Relaxed point defects in ZnTi4N3 (P63/mmc)

Each is one defect in a periodic cell, named by the atoms that it adds and removes. Nearby atoms may have rearranged, and its site needn't be the most stable one. Unless it was free, the lattice is the bulk crystal's, which may come from another functional.

Cu in place of one Zn atom (CuN54Ti72Zn17), relaxed in r2SCAN:
144
Lattice="-8.9784 0 0 4.4892 -7.7755 0 0 0 23.1327" pbc="T T T"
N -4.487 -7.774 0.001
N -1.494 -7.774 0.002
N 1.499 -7.773 0
N -5.983 -5.182 0.003
N -2.99 -5.182 0.001
N 0.003 -5.182 0.002
N -7.48 -2.591 0.002
N -4.488 -2.591 0
N -1.494 -2.591 0.003
Ti -1.492 -6.058 1.245
Ti -4.498 -6.04 1.249
Ti 1.51 -6.038 1.25
Ti -5.984 -3.468 1.25
Ti -2.98 -3.448 1.246
Ti -0.009 -3.448 1.249
Ti -7.469 -0.859 1.245
Ti -4.497 -0.857 1.246
Ti -1.494 -0.875 1.246
N -2.976 -6.918 2.46
N -0.009 -6.916 2.46
N 2.996 -6.896 2.462
N -4.499 -4.327 2.462
N -1.498 -4.304 2.465
N 1.514 -4.327 2.469
N -5.984 -1.714 2.46
N -2.98 -1.733 2.46
N -0.012 -1.731 2.465
Ti -4.484 -7.766 3.547
Ti 1.499 -7.773 3.54
Ti -2.996 -5.189 3.547
Ti 0 -5.182 3.544
Ti -7.482 -2.589 3.545
Ti -4.488 -2.592 3.54
Ti -1.495 -7.774 3.665
Ti -5.973 -5.189 3.688
Ti -1.498 -2.588 3.668
Cu -4.049 -6.3 5.784
Zn 1.099 -6.264 5.784
Zn -1.517 -5.655 5.784
Zn -3.429 -3.738 5.784
Zn 0.347 -3.654 5.784
Zn -5.995 -3.001 5.784
Zn -4.075 -1.101 5.784
Zn -7.83 -1.039 5.784
Zn -1.468 -0.341 5.784
Ti -1.495 -7.775 7.903
Ti -5.974 -5.189 7.88
Ti -1.499 -2.589 7.9
Ti -4.485 -7.767 8.021
Ti 1.498 -7.773 8.028
Ti -2.997 -5.189 8.021
Ti -0.001 -5.182 8.023
Ti -4.489 -2.593 8.028
Ti 1.496 -2.59 8.023
N -2.977 -6.919 9.108
N -0.01 -6.917 9.107
N 2.995 -6.896 9.105
N -4.5 -4.328 9.105
N -1.499 -4.305 9.103
N 1.513 -4.328 9.099
N -5.985 -1.714 9.107
N -2.981 -1.734 9.108
N -0.013 -1.731 9.103
Ti -1.493 -6.058 10.322
Ti -4.499 -6.041 10.318
Ti 1.509 -6.039 10.318
Ti -5.985 -3.469 10.318
Ti -2.981 -3.449 10.322
Ti -0.011 -3.448 10.318
Ti -7.47 -0.86 10.322
Ti -4.498 -0.857 10.321
Ti -1.495 -0.876 10.322
N -1.495 -7.775 11.566
N 1.497 -7.774 11.567
N -5.984 -5.183 11.564
N -2.991 -5.183 11.567
N 0.002 -5.182 11.566
N -4.489 -2.591 11.567
N -1.495 -2.591 11.565
N 1.497 -2.592 11.566
N -8.977 0.001 11.567
Ti -2.983 -6.916 12.815
Ti -0.007 -6.916 12.815
Ti 2.994 -6.9 12.814
Ti -4.497 -4.324 12.814
Ti -1.495 -4.309 12.814
Ti 1.506 -4.324 12.813
Ti -5.984 -1.717 12.815
Ti -2.982 -1.733 12.815
Ti -0.008 -1.733 12.814
N -1.495 -6.057 14.031
N -4.497 -6.041 14.031
N 1.507 -6.041 14.031
N -5.984 -3.466 14.031
N -2.982 -3.45 14.031
N -0.008 -3.45 14.031
N -7.472 -0.858 14.031
N -4.497 -0.858 14.031
N -1.495 -0.874 14.031
Ti 1.497 -7.775 15.116
Ti -2.991 -5.183 15.117
Ti 0.002 -5.183 15.117
Ti -7.481 -2.591 15.117
Ti -4.488 -2.591 15.116
Ti -8.977 0.001 15.117
Ti -1.495 -7.775 15.214
Ti -5.985 -5.183 15.213
Ti -1.495 -2.591 15.214
Zn 2.995 -7.218 17.35
Zn -3.257 -6.757 17.35
Zn 0.268 -6.757 17.35
Zn -1.495 -4.626 17.35
Zn -4.221 -4.165 17.35
Zn 1.232 -4.165 17.35
Zn -5.984 -2.034 17.35
Zn -3.256 -1.574 17.35
Zn 0.268 -1.573 17.35
Ti -1.494 -7.774 19.486
Ti -5.984 -5.182 19.487
Ti -1.494 -2.591 19.486
Ti -4.487 -7.774 19.584
Ti 1.498 -7.774 19.584
Ti -2.991 -5.182 19.584
Ti 0.002 -5.182 19.583
Ti -7.48 -2.591 19.583
Ti -4.487 -2.59 19.584
N -1.494 -6.057 20.669
N -4.496 -6.041 20.669
N 1.508 -6.041 20.67
N -5.983 -3.465 20.67
N -2.981 -3.449 20.669
N -0.007 -3.449 20.669
N -7.471 -0.857 20.669
N -4.496 -0.857 20.669
N -1.494 -0.873 20.669
Ti -2.982 -6.915 21.886
Ti -0.006 -6.915 21.886
Ti 2.995 -6.9 21.886
Ti -4.496 -4.324 21.886
Ti -1.494 -4.308 21.886
Ti 1.507 -4.323 21.887
Ti -5.983 -1.717 21.886
Ti -2.981 -1.732 21.886
Ti -0.007 -1.732 21.886

Cu in place of one Ti atom (CuN54Ti71Zn18), relaxed in r2SCAN:
144
Lattice="-8.9784 0 0 4.4892 -7.7755 0 0 0 23.1327" pbc="T T T"
Ti -4.489 -6.084 1.244
Ti -1.456 -6.024 1.199
Ti 1.456 -6.024 1.199
Ti -5.978 -3.452 1.246
Ti -3 -3.452 1.246
Ti 0 -3.503 1.199
Ti -4.489 -0.872 1.246
Ti -7.513 -0.846 1.244
Ti -1.465 -0.846 1.244
N -2.958 -6.891 2.376
N 2.958 -6.891 2.376
N 0 -1.769 2.376
N 0 -6.897 2.456
N -4.489 -4.319 2.452
N -1.484 -4.327 2.456
N 1.484 -4.327 2.456
N -5.985 -1.728 2.452
N -2.994 -1.728 2.452
Ti -1.538 -7.755 3.51
Ti 1.538 -7.755 3.51
Ti -2.996 -5.23 3.51
Ti 2.996 -5.23 3.51
Ti -1.458 -2.565 3.51
Ti 1.458 -2.565 3.51
Ti -4.489 -2.592 3.637
Ti 0 -5.184 3.662
Cu 0 0 4.669
Zn -1.866 -6.261 5.786
Zn 1.866 -6.261 5.786
Zn -4.489 -5.494 5.81
Zn -6.392 -3.691 5.769
Zn -2.586 -3.691 5.769
Zn 0 -3.029 5.786
Zn -7.002 -1.141 5.81
Zn -1.976 -1.141 5.81
Zn -4.489 -0.394 5.769
Ti 0 -5.184 7.91
Ti -4.489 -2.592 7.892
Ti 0 0 7.877
Ti -1.494 -7.775 8.037
Ti 1.494 -7.775 8.037
Ti -2.991 -5.182 8.037
Ti 2.991 -5.182 8.037
Ti -1.497 -2.595 8.037
Ti 1.497 -2.595 8.037
N -3.008 -6.92 9.107
N 0 -6.899 9.117
N 3.008 -6.92 9.107
N -4.489 -4.304 9.116
N -1.485 -4.326 9.117
N 1.485 -4.326 9.117
N -5.972 -1.736 9.116
N -3.006 -1.736 9.116
N 0 -1.711 9.107
Ti -4.489 -6.064 10.323
Ti -1.484 -6.041 10.328
Ti 1.484 -6.041 10.328
Ti 0 -3.47 10.328
Ti -5.974 -3.449 10.328
Ti -3.004 -3.449 10.328
Ti -7.496 -0.856 10.323
Ti -4.489 -0.877 10.328
Ti -1.482 -0.856 10.323
N -2.994 -5.184 11.57
N 0 -5.184 11.571
N 2.994 -5.184 11.57
N -4.489 -2.592 11.571
N -1.497 -2.591 11.57
N 1.497 -2.591 11.57
N -5.986 -0.001 11.57
N -2.992 -0.001 11.57
N 0 0 11.568
Ti -3.003 -6.917 12.816
Ti 0 -6.901 12.818
Ti 3.003 -6.917 12.816
Ti -4.489 -4.309 12.818
Ti -1.487 -4.325 12.818
Ti 1.487 -4.325 12.818
Ti -5.976 -1.733 12.818
Ti -3.002 -1.733 12.818
Ti 0 -1.717 12.816
N -4.489 -6.059 14.032
N -1.487 -6.042 14.033
N 1.487 -6.042 14.033
N -5.976 -3.45 14.032
N -3.002 -3.45 14.032
N 0 -3.467 14.033
N -7.492 -0.858 14.032
N -4.489 -0.875 14.032
N -1.487 -0.858 14.032
Ti -2.993 -5.184 15.114
Ti 2.993 -5.184 15.114
Ti -1.497 -2.592 15.114
Ti 1.497 -2.592 15.114
Ti -5.986 0 15.114
Ti -2.993 0 15.114
Ti 0 -5.184 15.22
Ti -4.489 -2.592 15.218
Ti 0 0 15.217
Zn 0 -7.233 17.342
Zn -2.721 -6.755 17.344
Zn 2.721 -6.755 17.344
Zn -4.489 -4.636 17.342
Zn -1.774 -4.159 17.342
Zn 1.774 -4.159 17.342
Zn 0 -2.042 17.344
Zn -6.259 -1.57 17.342
Zn -2.719 -1.57 17.342
Ti 0 -5.184 19.45
Ti -4.489 -2.592 19.468
Ti 0 0 19.475
Ti -2.992 -5.181 19.571
Ti 2.992 -5.181 19.571
Ti -1.498 -2.594 19.571
Ti 1.498 -2.594 19.571
Ti -5.983 0 19.571
Ti -2.996 0 19.571
N -1.489 -6.044 20.647
N 1.489 -6.044 20.647
N 0 -3.464 20.647
N -4.489 -6.06 20.66
N -5.974 -3.449 20.656
N -3.004 -3.449 20.656
N -7.492 -0.858 20.66
N -4.489 -0.877 20.656
N -1.486 -0.858 20.66
Ti -3.005 -6.919 21.874
Ti 0 -6.9 21.867
Ti 3.005 -6.919 21.874
Ti -4.489 -4.312 21.87
Ti -1.487 -4.325 21.867
Ti 1.487 -4.325 21.867
Ti -5.979 -1.732 21.87
Ti -2.999 -1.732 21.87
Ti 0 -1.713 21.874
N -2.992 -5.183 23.115
N 0 -5.184 23.083
N 2.992 -5.183 23.115
N -4.489 -2.592 23.121
N -1.496 -2.593 23.115
N 1.496 -2.593 23.115
N -5.985 0.001 23.115
N -2.994 0.001 23.115
N 0 0 23.112

Cu in place of one N atom (CuN53Ti72Zn18), relaxed in r2SCAN:
144
Lattice="-8.9784 0 0 4.4892 -7.7755 0 0 0 23.1327" pbc="T T T"
N -2.984 -5.168 0
N 2.984 -5.168 0
N -4.489 -2.592 0.007
N -1.505 -2.607 0
N 1.505 -2.607 0
N -5.968 0 0
N -3.011 0 0
Cu 0 0 0
Ti -1.501 -6.05 1.253
Ti 1.501 -6.05 1.253
Ti -4.489 -5.896 1.326
Ti -5.998 -3.463 1.253
Ti -2.98 -3.463 1.253
Ti 0 -3.451 1.253
Ti -7.351 -0.939 1.326
Ti -1.627 -0.939 1.326
Ti -4.489 -0.849 1.253
N -2.973 -6.9 2.491
N 0 -6.91 2.48
N 2.973 -6.9 2.491
N -4.489 -4.29 2.523
N -1.495 -4.321 2.48
N 1.495 -4.321 2.48
N 0 -1.751 2.491
N -5.96 -1.743 2.523
N -3.019 -1.743 2.523
Ti 0 0 3.517
Ti -1.488 -7.763 3.625
Ti 1.488 -7.763 3.625
Ti -2.978 -5.183 3.625
Ti 0 -5.184 3.571
Ti 2.978 -5.183 3.625
Ti -4.489 -2.592 3.614
Ti -1.49 -2.605 3.625
Ti 1.49 -2.605 3.625
Zn -4.489 -6.125 5.789
Zn -1.437 -6.013 5.797
Zn 1.437 -6.013 5.797
Zn 0 -3.524 5.797
Zn -5.95 -3.435 5.808
Zn -3.028 -3.435 5.808
Zn -4.489 -0.905 5.808
Zn -7.549 -0.825 5.789
Zn -1.429 -0.825 5.789
Ti -2.993 -5.185 7.982
Ti 0 -5.184 8.008
Ti 2.993 -5.185 7.982
Ti -4.489 -2.592 8.007
Ti -1.495 -2.591 7.982
Ti 1.495 -2.591 7.982
Ti -5.987 0 7.982
Ti -2.991 0 7.982
Ti 0 0 8.016
N -2.99 -6.91 9.106
N 0 -6.915 9.103
N 2.99 -6.91 9.106
N -4.489 -4.322 9.103
N -1.499 -4.318 9.103
N 1.499 -4.318 9.103
N -5.988 -1.726 9.103
N -2.99 -1.726 9.103
N 0 -1.731 9.106
Ti -4.489 -6.044 10.32
Ti -1.498 -6.049 10.32
Ti 1.498 -6.049 10.32
Ti -5.987 -3.457 10.319
Ti -2.991 -3.457 10.319
Ti 0 -3.453 10.32
Ti -7.479 -0.866 10.32
Ti -4.489 -0.862 10.319
Ti -1.499 -0.866 10.32
N -2.992 -5.183 11.566
N 0 -5.184 11.566
N 2.992 -5.183 11.566
N -4.489 -2.592 11.566
N -1.497 -2.592 11.566
N 1.497 -2.592 11.566
N -5.985 0 11.566
N -2.993 0 11.566
N 0 0 11.566
Ti -2.99 -6.91 12.813
Ti 0 -6.914 12.814
Ti 2.99 -6.91 12.813
Ti -4.489 -4.322 12.813
Ti -1.498 -4.319 12.814
Ti 1.498 -4.319 12.814
Ti -5.988 -1.727 12.813
Ti -2.991 -1.727 12.813
Ti 0 -1.731 12.813
N -4.489 -6.044 14.026
N -1.499 -6.049 14.03
N 1.499 -6.049 14.03
N -5.988 -3.457 14.029
N -2.99 -3.457 14.029
N 0 -3.453 14.03
N -7.479 -0.866 14.026
N -4.489 -0.861 14.029
N -1.499 -0.866 14.026
Ti 0 -5.184 15.126
Ti -4.489 -2.592 15.125
Ti 0 0 15.117
Ti -2.994 -5.185 15.151
Ti 2.994 -5.185 15.151
Ti -1.496 -2.59 15.151
Ti 1.496 -2.59 15.151
Ti -5.987 0 15.151
Ti -2.991 0 15.151
Zn -3.06 -6.95 17.343
Zn 3.06 -6.95 17.343
Zn 0 -6.87 17.325
Zn -4.489 -4.251 17.336
Zn -1.461 -4.34 17.325
Zn 1.461 -4.34 17.325
Zn -5.926 -1.762 17.336
Zn -3.052 -1.762 17.336
Zn 0 -1.65 17.343
Ti -5.979 -5.171 19.508
Ti -2.999 -5.171 19.508
Ti 0 -5.184 19.518
Ti -7.467 -2.593 19.508
Ti -1.511 -2.593 19.508
Ti -5.977 -0.012 19.508
Ti -3.001 -0.012 19.508
Ti -4.489 -2.592 19.561
Ti 0 0 19.616
N -4.489 -6.024 20.642
N -1.471 -6.033 20.609
N 1.471 -6.033 20.609
N 0 -3.486 20.609
N -7.462 -0.875 20.642
N -1.516 -0.875 20.642
N -5.984 -3.455 20.652
N -2.994 -3.455 20.652
N -4.489 -0.866 20.652
Ti -2.862 -6.836 21.806
Ti 2.862 -6.836 21.806
Ti 0 -1.879 21.806
Ti 0 -6.926 21.879
Ti -4.489 -4.325 21.88
Ti -1.509 -4.312 21.879
Ti 1.509 -4.312 21.879
Ti -5.99 -1.725 21.88
Ti -2.989 -1.725 21.88
N 0 -5.184 23.126

Zr in place of one Zn atom (N54Ti72Zn17Zr), relaxed in r2SCAN:
144
Lattice="-8.9784 0 0 4.4892 -7.7755 0 0 0 23.1327" pbc="T T T"
Ti -4.489 -6.048 1.194
Ti -1.492 -6.05 1.211
Ti 1.492 -6.05 1.211
Ti -5.986 -3.451 1.211
Ti -2.993 -3.451 1.211
Ti 0 -3.456 1.194
Ti -7.478 -0.866 1.211
Ti -1.5 -0.866 1.211
Ti -4.489 -0.864 1.251
N -2.992 -6.912 2.401
N 2.992 -6.912 2.401
N -4.489 -4.319 2.401
N -1.493 -4.318 2.409
N 1.493 -4.318 2.409
N 0 -1.732 2.409
N 0 -6.92 2.456
N -5.978 -1.724 2.456
N -3 -1.724 2.456
Ti -2.988 -5.181 3.518
Ti 0 -5.171 3.523
Ti 2.988 -5.181 3.518
Ti -1.485 -2.598 3.523
Ti 1.485 -2.598 3.523
Ti 0 -0.006 3.518
Ti -1.528 -7.757 3.596
Ti 1.528 -7.757 3.596
Ti -4.489 -2.628 3.596
Zr -4.489 -6.048 5.783
Zn -1.414 -5.918 5.783
Zn 1.414 -5.918 5.783
Zn 0 -3.456 5.783
Zn -6.139 -3.449 5.783
Zn -2.839 -3.449 5.783
Zn -7.553 -1 5.783
Zn -1.425 -1 5.783
Zn -4.489 -0.864 5.783
Ti -1.528 -7.757 7.971
Ti 1.528 -7.757 7.971
Ti -2.988 -5.181 8.048
Ti 0 -5.171 8.043
Ti 2.988 -5.181 8.048
Ti -4.489 -2.628 7.971
Ti -1.485 -2.598 8.043
Ti 1.485 -2.598 8.043
Ti 0 -0.006 8.048
N 0 -6.92 9.11
N -5.978 -1.724 9.11
N -3 -1.724 9.11
N -2.992 -6.912 9.166
N 2.992 -6.912 9.166
N -4.489 -4.319 9.166
N -1.493 -4.318 9.157
N 1.493 -4.318 9.157
N 0 -1.732 9.157
Ti -4.489 -0.864 10.315
Ti -4.489 -6.048 10.372
Ti -1.492 -6.05 10.355
Ti 1.492 -6.05 10.355
Ti -5.986 -3.451 10.355
Ti -2.993 -3.451 10.355
Ti 0 -3.456 10.372
Ti -7.478 -0.866 10.355
Ti -1.5 -0.866 10.355
N -2.99 -5.182 11.599
N 0 -5.189 11.6
N 2.99 -5.182 11.599
N -7.478 -2.589 11.6
N -4.489 -2.586 11.587
N -1.501 -2.589 11.6
N -5.981 -0.003 11.587
N -2.997 -0.003 11.587
N 0 -0.003 11.599
Ti -2.992 -6.912 12.846
Ti 0 -6.916 12.841
Ti 2.992 -6.912 12.846
Ti -4.489 -4.318 12.846
Ti -1.498 -4.321 12.847
Ti 1.498 -4.321 12.847
Ti -5.982 -1.726 12.841
Ti -2.997 -1.726 12.841
Ti 0 -1.726 12.847
N -4.489 -6.048 14.055
N -1.496 -6.048 14.057
N 1.496 -6.048 14.057
N -5.985 -3.455 14.057
N -2.993 -3.455 14.057
N 0 -3.456 14.058
N -7.481 -0.864 14.057
N -4.489 -0.864 14.056
N -1.497 -0.864 14.057
Ti 4.489 -7.774 15.166
Ti -2.994 -5.184 15.166
Ti 0 -5.184 15.164
Ti 2.994 -5.184 15.166
Ti -4.489 -2.591 15.164
Ti -1.497 -2.591 15.164
Ti 1.497 -2.591 15.164
Ti -5.985 0 15.164
Ti -2.993 0 15.164
Zn -2.987 -6.915 17.35
Zn 0 -6.913 17.35
Zn 2.987 -6.915 17.35
Zn -4.489 -4.313 17.35
Zn -1.495 -4.319 17.35
Zn 1.495 -4.319 17.35
Zn -5.985 -1.727 17.35
Zn -2.994 -1.727 17.35
Zn 0 -1.73 17.35
Ti 4.489 -7.774 19.533
Ti -2.994 -5.184 19.533
Ti 0 -5.184 19.535
Ti 2.994 -5.184 19.533
Ti -4.489 -2.591 19.535
Ti -1.497 -2.591 19.535
Ti 1.497 -2.591 19.535
Ti -5.985 0 19.535
Ti -2.993 0 19.535
N -4.489 -6.048 20.644
N -1.496 -6.048 20.642
N 1.496 -6.048 20.642
N -5.985 -3.455 20.642
N -2.993 -3.455 20.642
N 0 -3.456 20.641
N -7.481 -0.864 20.642
N -4.489 -0.864 20.643
N -1.497 -0.864 20.642
Ti -2.992 -6.912 21.853
Ti 0 -6.916 21.858
Ti 2.992 -6.912 21.853
Ti -4.489 -4.318 21.853
Ti -1.498 -4.321 21.852
Ti 1.498 -4.321 21.852
Ti -5.982 -1.726 21.858
Ti -2.997 -1.726 21.858
Ti 0 -1.726 21.852
N -2.99 -5.182 23.1
N 0 -5.189 23.099
N 2.99 -5.182 23.1
N -7.478 -2.589 23.099
N -4.489 -2.586 23.112
N -1.501 -2.589 23.099
N -5.981 -0.003 23.112
N -2.997 -0.003 23.112
N 0 -0.003 23.1

Zr in place of one Ti atom (N54Ti71Zn18Zr), relaxed in r2SCAN:
144
Lattice="-8.9784 0 0 4.4892 -7.7755 0 0 0 23.1327" pbc="T T T"
N -4.486 -7.774 0
Ti -4.486 -6.064 1.247
Ti -1.473 -6.034 1.229
Ti 1.478 -6.034 1.229
Ti 0.003 -3.479 1.229
Ti -5.97 -3.447 1.231
Ti -3.002 -3.447 1.23
Ti -7.495 -0.853 1.247
Ti -4.486 -0.877 1.23
Ti -1.478 -0.854 1.248
N -2.984 -6.907 2.446
N 0.003 -6.89 2.44
N 2.99 -6.907 2.446
N -4.486 -4.303 2.447
N -1.477 -4.328 2.44
N 1.482 -4.328 2.441
N -5.97 -1.734 2.447
N -3.003 -1.734 2.447
N 0.003 -1.733 2.446
Ti -5.989 -5.166 3.526
Ti -2.983 -5.166 3.526
Ti -7.469 -2.604 3.526
Ti -1.503 -2.604 3.526
Ti -5.965 0 3.526
Ti -3.006 0 3.526
Ti 0.003 -5.182 3.654
Ti -4.486 -2.59 3.659
Zr -4.486 -7.774 3.924
Zn -1.939 -6.303 5.773
Zn 1.947 -6.305 5.774
Zn -4.485 -5.444 5.802
Zn -6.409 -3.7 5.785
Zn -2.56 -3.703 5.785
Zn 0.002 -2.938 5.774
Zn -6.957 -1.162 5.802
Zn -2.012 -1.162 5.803
Zn -4.487 -0.366 5.785
Ti 0 -5.184 7.892
Ti -4.489 -2.592 7.885
Ti 0 0 7.903
Ti -1.496 -7.774 8.039
Ti 1.498 -7.774 8.039
Ti -2.992 -5.184 8.039
Ti 2.993 -5.184 8.039
Ti -1.495 -2.591 8.039
Ti 1.496 -2.592 8.039
N -3.006 -6.919 9.113
N 0 -6.898 9.114
N 3.007 -6.919 9.114
N -4.488 -4.304 9.118
N -1.484 -4.326 9.114
N 1.485 -4.326 9.114
N -5.971 -1.735 9.118
N -3.006 -1.736 9.118
N 0.001 -1.711 9.114
Ti -4.489 -6.062 10.33
Ti -1.485 -6.041 10.329
Ti 1.486 -6.041 10.329
Ti 0.001 -3.468 10.329
Ti -5.973 -3.448 10.329
Ti -3.005 -3.448 10.33
Ti -7.495 -0.856 10.33
Ti -4.488 -0.878 10.33
Ti -1.483 -0.856 10.33
N -2.992 -5.183 11.574
N 0 -5.183 11.572
N 2.993 -5.183 11.574
N -4.489 -2.592 11.571
N -1.496 -2.592 11.574
N 1.497 -2.592 11.574
N -5.985 0 11.574
N -2.993 0 11.574
N 0 0 11.574
Ti -3.001 -6.916 12.822
Ti 0 -6.901 12.82
Ti 3.002 -6.916 12.822
Ti -4.489 -4.309 12.821
Ti -1.487 -4.325 12.82
Ti 1.488 -4.324 12.82
Ti -5.976 -1.733 12.821
Ti -3.001 -1.733 12.821
Ti 0 -1.718 12.822
N -4.489 -6.058 14.037
N -1.487 -6.042 14.037
N 1.488 -6.042 14.037
N -5.977 -3.451 14.038
N -3.001 -3.451 14.037
N 0 -3.466 14.037
N -7.491 -0.858 14.037
N -4.489 -0.874 14.037
N -1.487 -0.858 14.037
Ti -2.993 -5.183 15.121
Ti 2.993 -5.183 15.121
Ti -7.481 -2.591 15.121
Ti -1.496 -2.591 15.121
Ti -5.985 0 15.122
Ti -2.992 0 15.121
Ti 0 -5.184 15.216
Ti -4.489 -2.592 15.216
Ti 0 0 15.218
Zn 0.002 -7.202 17.349
Zn -2.739 -6.764 17.349
Zn 2.74 -6.764 17.349
Zn -4.488 -4.61 17.349
Zn -1.748 -4.173 17.349
Zn 1.748 -4.174 17.349
Zn 0.001 -2.021 17.349
Zn -6.236 -1.582 17.349
Zn -2.74 -1.582 17.348
Ti -4.487 -7.774 19.479
Ti 0.003 -5.182 19.477
Ti -4.486 -2.59 19.478
Ti -1.495 -7.773 19.577
Ti 1.5 -7.773 19.577
Ti -5.983 -5.183 19.577
Ti -2.99 -5.183 19.577
Ti -7.48 -2.59 19.577
Ti -1.493 -2.59 19.577
N -4.487 -6.057 20.662
N -1.486 -6.041 20.659
N 1.491 -6.041 20.659
N 0.003 -3.464 20.659
N -5.974 -3.449 20.659
N -2.999 -3.449 20.659
N -7.489 -0.857 20.661
N -4.487 -0.873 20.659
N -1.484 -0.857 20.661
Ti -3.001 -6.916 21.881
Ti 0.002 -6.898 21.874
Ti 3.007 -6.917 21.881
Ti -4.486 -4.307 21.874
Ti -1.484 -4.324 21.874
Ti 1.489 -4.324 21.873
Ti -5.974 -1.732 21.874
Ti -2.999 -1.732 21.874
Ti 0.002 -1.713 21.881
N -5.98 -5.183 23.124
N -2.993 -5.183 23.124
N 0.003 -5.182 23.116
N -7.479 -2.587 23.124
N -4.486 -2.59 23.121
N -1.494 -2.587 23.124
N -5.985 0 23.124
N -2.987 0 23.124

Zr in place of one N atom (N53Ti72Zn18Zr), relaxed in r2SCAN:
144
Lattice="-8.9784 0 0 4.4892 -7.7755 0 0 0 23.1327" pbc="T T T"
N -2.98 -5.233 0.022
N 0.016 -5.229 0.013
N 2.995 -5.228 0.016
N -4.484 -2.634 0.023
N -1.479 -2.638 0.017
N 1.507 -2.64 0.002
N -5.974 -0.049 0.014
N -2.979 -0.044 0.022
N 0.014 -0.049 0.012
Ti -4.478 -6.094 1.269
Ti -1.487 -6.092 1.263
Ti 1.509 -6.091 1.262
Ti -5.978 -3.5 1.262
Ti -2.981 -3.502 1.271
Ti 0.014 -3.5 1.264
Ti -7.47 -0.912 1.26
Ti -4.478 -0.91 1.27
Ti -1.482 -0.91 1.267
N -2.981 -6.957 2.475
N 0.011 -6.956 2.474
N 3.003 -6.957 2.477
N -4.478 -4.365 2.476
N -1.485 -4.366 2.477
N 1.508 -4.364 2.475
N -5.976 -1.774 2.475
N -2.98 -1.772 2.478
N 0.013 -1.774 2.475
Ti -2.98 -5.23 3.587
Ti 0.011 -5.228 3.582
Ti 3.003 -5.228 3.583
Ti -4.479 -2.637 3.582
Ti -1.483 -2.637 3.581
Ti 1.507 -2.637 3.587
Ti -5.975 -0.045 3.58
Ti -2.982 -0.044 3.584
Ti 0.013 -0.046 3.58
Zn -4.487 -6.098 5.762
Zn -1.474 -6.1 5.763
Zn 1.508 -6.083 5.763
Zn -5.962 -3.504 5.763
Zn -2.985 -3.487 5.763
Zn 0.006 -3.505 5.769
Zn -7.469 -0.89 5.763
Zn -4.488 -0.908 5.758
Zn -1.477 -0.906 5.763
Ti -2.983 -5.225 7.94
Ti 0.012 -5.232 7.948
Ti 3.007 -5.225 7.944
Ti -7.461 -2.626 7.944
Ti -4.478 -2.627 7.938
Ti -1.492 -2.627 7.949
Ti -5.971 -0.041 7.94
Ti -2.984 -0.04 7.938
Ti 0.012 -0.037 7.947
N -2.982 -6.95 9.043
N 3.005 -6.95 9.042
N -4.478 -4.359 9.04
N -1.477 -4.355 9.043
N 1.501 -4.353 9.043
N -2.98 -1.765 9.048
N 0.013 -1.775 9.044
N 0.012 -6.951 9.052
N -5.975 -1.766 9.052
Ti -4.478 -6.087 10.28
Ti -1.493 -6.078 10.262
Ti 1.518 -6.077 10.261
Ti -5.982 -3.501 10.259
Ti -2.976 -3.504 10.252
Ti 0.014 -3.493 10.261
Ti -7.48 -0.901 10.262
Ti -4.479 -0.904 10.27
Ti -1.471 -0.899 10.257
N -2.985 -5.228 11.509
N 0.015 -5.219 11.507
N 3.002 -5.222 11.516
N -4.485 -2.623 11.499
N -1.476 -2.631 11.505
N 1.504 -2.631 11.518
N -5.972 -0.042 11.508
N -2.98 -0.035 11.501
N 0.016 -0.032 11.518
Ti -4.479 -4.294 12.646
Ti -2.923 -6.985 12.691
Ti 2.956 -6.979 12.683
Ti -1.486 -4.364 12.745
Ti -2.972 -1.762 12.734
Ti 0.012 -6.939 12.76
Ti 1.505 -4.356 12.772
Ti -5.994 -1.762 12.771
Ti 0.018 -1.745 12.774
N -1.472 -6.097 13.945
N -2.993 -3.501 13.891
N -1.465 -0.896 13.949
N 1.506 -6.082 13.958
N -6.002 -3.488 13.964
N 0.002 -3.491 13.983
N -7.481 -0.895 13.976
N -4.469 -0.901 13.96
Ti -2.974 -5.225 15.02
Ti -4.469 -2.668 15.021
Ti -1.542 -2.633 15.04
Ti -2.944 -0.041 15.05
Ti -4.478 -7.759 15.108
Ti 0.001 -5.245 15.105
Ti 2.983 -5.205 15.09
Ti -5.964 -0.047 15.094
Ti 1.48 -2.604 15.165
Zn 0.345 -7.065 17.318
Zn 2.941 -6.85 17.335
Zn -1.881 -6.22 17.333
Zr -4.119 -4.573 17.305
Zn 1.6 -4.499 17.321
Zn -1.048 -3.965 17.319
Zn -5.724 -2.179 17.321
Zn -3.159 -1.757 17.315
Zn -0.65 -1.517 17.315
Zn -7.486 -0.555 17.329
Ti 0.004 -5.257 19.544
Ti 1.482 -2.619 19.489
Ti -2.971 -5.226 19.644
Ti 3.014 -5.222 19.573
Ti -4.462 -2.657 19.615
Ti -1.533 -2.642 19.606
Ti -5.948 -0.062 19.552
Ti -2.959 -0.062 19.593
Ti 0.007 -0.014 19.561
N -4.483 -6.088 20.728
N -1.47 -6.11 20.711
N 1.506 -6.096 20.692
N -5.994 -3.492 20.689
N 0.005 -3.504 20.666
N -7.471 -0.91 20.681
N -4.469 -0.911 20.703
N -1.47 -0.91 20.705
N -2.987 -3.504 20.754
Ti -2.981 -6.966 21.904
Ti 0.01 -6.961 21.907
Ti 3.006 -6.957 21.91
Ti -4.479 -4.37 21.938
Ti -1.473 -4.367 21.914
Ti 1.496 -4.361 21.885
Ti -5.978 -1.767 21.894
Ti -2.983 -1.77 21.928
Ti 0.018 -1.776 21.888
